Relaxed structures from a DFT study of gaseous benzotriazole

They can include metastable forms and fragments. An ion may have rearranged or come apart. Learned potentials proposed many of the starting structures.

The neutral form of the molecule with SMILES c1ccc2[nH]nnc2c1 (6 C, 5 H and 3 N atoms, singlet), relaxed in ωB97X-D3(BJ):
14
pbc="F F F"
C -1.788 0.575 0.055
C -1.577 -0.828 -0.022
C -0.307 -1.378 -0.068
C 0.766 -0.468 -0.035
N 2.125 -0.585 -0.06
N 2.713 0.628 -0.005
N 1.812 1.532 0.056
C 0.569 0.919 0.041
C -0.728 1.463 0.087
H -2.814 0.953 0.088
H -2.446 -1.492 -0.045
H -0.152 -2.458 -0.126
H 2.706 -1.405 -0.112
H -0.877 2.543 0.146

The cation of the molecule with SMILES c1ccc2[nH]nnc2c1 (6 C, 5 H and 3 N atoms, charge +1, doublet), relaxed in ωB97X-D3(BJ):
14
pbc="F F F"
C -1.784 0.55 0.049
C -1.587 -0.853 -0.026
C -0.32 -1.397 -0.069
C 0.777 -0.465 -0.033
N 2.087 -0.594 -0.055
N 2.719 0.68 0.002
N 1.838 1.557 0.058
C 0.567 0.947 0.042
C -0.691 1.481 0.085
H -2.805 0.94 0.082
H -2.46 -1.509 -0.049
H -0.15 -2.475 -0.126
H 2.672 -1.421 -0.105
H -0.862 2.559 0.144

The anion of the molecule with SMILES c1ccc2[nH]nnc2c1 (6 C, 5 H and 3 N atoms, charge -1, doublet), relaxed in ωB97X-D3(BJ):
14
pbc="F F F"
C -1.798 0.57 0.054
C -1.615 -0.811 -0.021
C -0.298 -1.379 -0.065
C 0.771 -0.477 -0.033
N 2.122 -0.612 -0.059
N 2.778 0.615 -0.009
N 1.816 1.533 0.05
C 0.604 0.94 0.039
C -0.719 1.482 0.087
H -2.822 0.964 0.089
H -2.488 -1.474 -0.046
H -0.141 -2.46 -0.122
H 2.667 -1.452 -0.11
H -0.878 2.562 0.147

The neutral form of the molecule with SMILES c1ccc2c(c1)[N]N=N2 (6 C, 4 H and 3 N atoms, doublet), relaxed in ωB97X-D3(BJ):
13
pbc="F F F"
C -1.496 0.717 -0.162
C -1.488 -0.689 -0.152
C -0.289 -1.435 -0.02
C 0.87 -0.71 0.097
C 0.887 0.707 0.088
C -0.314 1.446 -0.044
N 2.152 1.118 0.217
N 2.932 -0.071 0.308
N 2.228 -1.111 0.243
H -2.449 1.242 -0.264
H -2.437 -1.225 -0.247
H -0.294 -2.527 -0.013
H -0.302 2.539 -0.051

The cation of the molecule with SMILES c1ccc2c(c1)[N]N=N2 (6 C, 4 H and 3 N atoms, charge +1, singlet), relaxed in ωB97X-D3(BJ):
13
pbc="F F F"
C -1.454 0.689 -0.164
C -1.519 -0.723 -0.159
C -0.364 -1.466 -0.027
C 0.883 -0.731 0.102
C 0.886 0.724 0.09
C -0.241 1.457 -0.039
N 2.27 1.108 0.238
N 2.969 0.119 0.321
N 2.065 -1.197 0.235
H -2.395 1.243 -0.272
H -2.491 -1.212 -0.26
H -0.356 -2.561 -0.017
H -0.254 2.549 -0.05

The anion of the molecule with SMILES c1ccc2c(c1)[N]N=N2 (6 C, 4 H and 3 N atoms, charge -1, singlet), relaxed in ωB97X-D3(BJ):
13
pbc="F F F"
C -1.488 0.716 -0.157
C -1.491 -0.71 -0.153
C -0.314 -1.431 -0.028
C 0.896 -0.71 0.097
C 0.9 0.707 0.091
C -0.306 1.432 -0.038
N 2.196 1.104 0.225
N 2.918 -0.006 0.305
N 2.191 -1.114 0.234
H -2.44 1.249 -0.258
H -2.446 -1.239 -0.25
H -0.314 -2.526 -0.025
H -0.302 2.528 -0.042
